Relaxed surfaces of GeTi3O8 (Cmmm)

Miller indices refer to the conventional cell with roughly a = 6.4 Å, b = 6.4 Å, c = 5.9 Å. A slab's termination, or an adsorbate's site, needn't be the most stable one. Unless it was free, the lattice is the bulk crystal's, which may come from another functional.

A (100) slab (4 Ge, 32 O and 12 Ti atoms), relaxed in r2SCAN:
48
Lattice="5.8782 0 0 0 6.4402 0 0 0 26.9239" pbc="T T F"
O 0 0 7.249
O 2.939 0 7.307
Ti 1.438 0 8.342
Ti 4.44 0 8.342
O 1.411 2.032 8.453
O 4.468 2.032 8.453
O 1.411 4.408 8.453
O 4.468 4.408 8.453
Ge 0 3.22 8.805
Ti 2.939 3.22 8.797
O 0 0 9.806
O 2.939 0 9.82
O 0 3.22 10.594
O 2.939 3.22 10.568
Ge 0 0 11.628
Ti 2.939 0 11.608
O 1.42 1.246 11.818
O 4.459 1.246 11.818
O 1.42 5.194 11.818
O 4.459 5.194 11.818
Ti 1.445 3.22 11.984
Ti 4.434 3.22 11.984
O 2.939 3.22 13.101
O 0 3.22 13.173
O 0 0 13.75
O 2.939 0 13.823
Ti 1.445 0 14.94
Ti 4.434 0 14.94
O 1.42 1.974 15.106
O 4.459 1.974 15.106
O 1.42 4.466 15.106
O 4.459 4.466 15.106
Ge 0 3.22 15.296
Ti 2.939 3.22 15.316
O 0 0 16.329
O 2.939 0 16.356
O 0 3.22 17.118
O 2.939 3.22 17.103
Ge 0 0 18.119
Ti 2.939 0 18.127
O 1.411 1.188 18.471
O 4.468 1.188 18.471
O 1.411 5.252 18.471
O 4.468 5.252 18.471
Ti 1.438 3.22 18.582
Ti 4.44 3.22 18.582
O 2.939 3.22 19.617
O 0 3.22 19.675

A (010) slab (4 Ge, 32 O and 12 Ti atoms), relaxed in r2SCAN:
48
Lattice="5.8782 0 0 0 6.4278 0 0 0 26.8436" pbc="T T F"
O 1.42 0 7.227
O 4.458 0 7.227
Ti 2.939 0 8.172
Ge 0 0 8.367
O 0 1.978 8.422
O 2.939 1.999 8.448
O 2.939 4.429 8.448
O 0 4.45 8.422
Ti 1.468 3.214 8.775
Ti 4.41 3.214 8.775
O 1.392 0 9.737
O 4.486 0 9.737
O 1.414 3.214 10.572
O 4.464 3.214 10.572
Ti 1.458 0 11.559
Ti 4.421 0 11.559
O 0 1.299 11.768
O 2.939 1.263 11.765
O 0 5.129 11.768
O 2.939 5.165 11.765
Ge 0 3.214 11.876
Ti 2.939 3.214 12.053
O 1.416 3.214 13.075
O 4.462 3.214 13.075
O 1.416 0 13.768
O 4.462 0 13.768
Ti 2.939 0 14.791
Ge 0 0 14.968
O 0 1.915 15.076
O 2.939 1.951 15.079
O 0 4.513 15.076
O 2.939 4.476 15.079
Ti 1.458 3.214 15.285
Ti 4.421 3.214 15.285
O 1.414 0 16.272
O 4.464 0 16.272
O 1.392 3.214 17.106
O 4.486 3.214 17.106
Ti 1.468 0 18.069
Ti 4.41 0 18.069
O 0 1.236 18.422
O 2.939 1.215 18.396
O 0 5.191 18.422
O 2.939 5.213 18.396
Ge 0 3.214 18.477
Ti 2.939 3.214 18.672
O 1.42 3.214 19.617
O 4.458 3.214 19.617
